Relaxed surfaces of CaCu9In2 (P4/mbm)

Miller indices refer to the conventional cell with roughly a = 8.5 Å, c = 5.1 Å. A slab's termination, or an adsorbate's site, needn't be the most stable one. Unless it was free, the lattice is the bulk crystal's, which may come from another functional.

A (201) slab (8 Ca, 72 Cu and 16 In atoms), relaxed in r2SCAN with the first 36 atoms held:
96
Lattice="8.3694 0 0 0 13.0316 0 0 0 27.5683" pbc="T T F"
In 1.042 0.471 11.516
In 3.143 6.987 11.516
Cu 5.909 3.404 11.904
Cu 6.645 9.92 11.904
Cu 1.474 4.971 12.004
Cu 2.711 11.487 12.004
Cu 0 3.055 12.321
Cu 4.185 9.571 12.321
Cu 6.895 1.139 12.639
Cu 5.659 7.654 12.639
Cu 2.46 2.705 12.738
Cu 1.724 9.221 12.738
In 7.327 5.638 13.126
In 5.227 12.154 13.126
Cu 2.711 0.344 13.587
Cu 4.729 1.947 13.643
Cu 1.474 6.86 13.587
Cu 7.825 8.463 13.643
Ca 4.185 4.969 13.925
Ca 0 11.485 13.925
Cu 0.544 1.475 14.207
Cu 3.641 7.99 14.207
Cu 6.895 3.077 14.264
Cu 5.659 9.593 14.264
In 1.042 4.3 14.724
In 3.143 10.815 14.724
Cu 6.645 0.717 15.112
Cu 5.909 7.232 15.112
Cu 2.711 2.283 15.211
Cu 1.474 8.799 15.211
Cu 4.185 0.367 15.529
Cu 0 6.883 15.529
Cu 6.895 4.967 15.847
Cu 5.659 11.483 15.847
Cu 1.724 0.018 15.946
Cu 2.46 6.534 15.946
Ca 8.322 3.907 7.699
Ca 4.232 10.422 7.699
Cu 3.662 0.336 8.077
Cu 5.471 1.877 8.071
Cu 0.523 6.851 8.077
Cu 7.083 8.393 8.071
In 3.247 3.29 8.281
In 0.938 9.806 8.281
Cu 6.654 6.112 8.793
Cu 5.9 12.628 8.793
Cu 1.55 1.168 8.864
Cu 2.635 7.684 8.864
Cu 4.181 5.783 9.02
Cu 0.003 12.299 9.02
Cu 5.683 3.874 9.404
Cu 6.871 10.39 9.404
Cu 1.811 5.379 9.513
Cu 2.374 11.894 9.513
In 7.36 1.788 9.873
In 5.194 8.304 9.873
Cu 1.475 3.062 10.367
Cu 2.71 9.578 10.367
Cu 7.824 4.632 10.471
Cu 4.73 11.148 10.471
Ca 4.193 1.147 10.771
Ca 8.361 7.663 10.771
Cu 3.655 4.164 11.007
Cu 0.53 10.68 11.007
Cu 5.62 5.764 11.055
Cu 6.934 12.28 11.055
In 5.182 2.928 16.307
In 7.372 9.444 16.307
Cu 2.747 4.182 16.763
Cu 4.71 5.779 16.799
Cu 1.438 10.698 16.763
Cu 7.844 12.295 16.799
Ca 0.054 2.278 17.089
Ca 4.131 8.794 17.089
Cu 5.669 0.419 17.455
Cu 0.524 5.323 17.493
Cu 6.886 6.935 17.455
Cu 3.661 11.839 17.493
Cu 6.555 4.64 18.247
Cu 5.999 11.156 18.247
In 3.339 1.487 18.341
In 0.845 8.002 18.341
Cu 2.725 6.08 18.402
Cu 1.46 12.596 18.402
Cu 4.242 4.135 18.741
Cu 8.312 10.651 18.741
Cu 5.906 2.342 18.941
Cu 6.648 8.858 18.941
Cu 1.846 3.804 19.009
Cu 2.338 10.32 19.009
In 7.37 0.098 19.495
In 5.184 6.614 19.495
Cu 1.125 1.597 19.728
Cu 7.948 3.405 19.68
Cu 3.06 8.113 19.728
Cu 4.606 9.921 19.68

A (211) slab (8 Ca, 72 Cu and 16 In atoms), relaxed in r2SCAN with the first 36 atoms held:
96
Lattice="9.7463 0 0 4.6277 11.9842 0 0 0 26.9844" pbc="T T F"
Cu 6.324 3.076 11.371
Cu 6.296 11.012 11.541
In 9.116 2.939 11.841
In 2.963 5.941 11.836
Cu 9.917 5.474 11.983
Cu 7.409 5.282 12.146
Ca 5.662 7.821 12.214
Cu 10.535 7.821 12.214
Cu 13.661 10.361 12.283
Cu 11.153 10.169 12.445
In 7.326 0.719 12.587
In 8.36 9.702 12.593
Cu 5.028 4.63 12.888
Cu 0.372 0.583 13.058
Cu 4.829 2.082 13.221
Cu 2.881 0.426 13.254
Cu 8.621 7.029 13.5
Cu 12.648 8.344 13.484
Ca 2.068 3.364 13.712
Cu 6.942 3.364 13.712
Cu 5.863 10.369 13.94
Cu 9.89 11.684 13.923
Cu 9.054 4.646 14.203
Cu 11.002 6.303 14.17
Cu 3.764 6.145 14.366
Cu 8.855 2.098 14.536
In 6.557 6.009 14.836
In 10.15 9.011 14.831
Cu 7.358 8.544 14.978
Cu 4.849 8.351 15.141
Cu 7.976 10.891 15.209
Ca 12.849 10.891 15.209
Cu 6.474 1.446 15.278
Cu 3.966 1.254 15.44
In 1.173 0.787 15.588
In 4.767 3.789 15.582
Cu 4.135 0.814 7.817
Ca 11.749 9.314 7.846
Cu 6.898 9.323 7.886
Cu 11.023 4.148 8.207
Cu 5.41 5.509 8.159
Cu 9.036 10.475 8.315
Cu 6.337 0.126 8.368
In 6.384 11.933 8.419
Cu 13.441 11.964 8.471
Cu 8.861 7.996 8.635
In 5.464 2.905 8.698
Cu 2.771 2.376 9.049
Cu 10.04 2.144 9.22
Ca 8.207 4.742 9.189
Cu 3.394 4.761 9.23
Cu 6.517 7.327 9.309
In 10.972 6.585 9.387
Cu 4.029 7.11 9.475
In 4.795 9.665 9.551
Cu 7.594 1.637 9.834
Cu 7.564 9.483 10.133
Cu 10.092 9.341 10.301
Cu 12.045 10.996 10.28
Cu 5.49 5.309 10.543
Cu 11.228 3.949 10.587
Ca 4.577 0.313 10.726
Cu 9.502 0.309 10.751
Cu 12.454 8.599 10.9
Cu 8.457 7.25 10.955
Cu 1.876 1.557 11.246
Cu 3.831 3.218 11.195
Cu 12.23 7.707 15.871
Cu 7.537 3.655 16.048
Cu 10.05 3.522 16.209
Cu 2.262 5.186 16.185
Cu 10.059 11.408 16.444
Cu 6.056 10.11 16.505
Ca 9.303 6.437 16.63
Cu 4.417 6.409 16.652
Cu 2.636 2.766 16.826
Cu 8.347 1.484 16.973
Cu 6.462 7.749 17.211
Cu 8.399 9.371 17.157
Cu 11.036 9.178 17.436
Cu 6.264 5.066 17.615
Cu 4.658 11.636 17.814
In 4.025 9.06 17.95
Cu 12.002 11.389 17.963
In 7.418 11.974 18.145
Ca 5.624 1.94 18.196
Cu 10.405 1.973 18.192
Cu 3.822 4.561 18.21
Cu 11.107 4.349 18.358
In 8.496 3.907 18.593
In 11.94 6.838 18.716
Cu 9.679 10.711 18.714
Cu 4.985 6.702 18.945
Cu 7.595 6.521 18.982
Cu 9.457 8.118 18.955
Cu 2.821 2.52 19.185
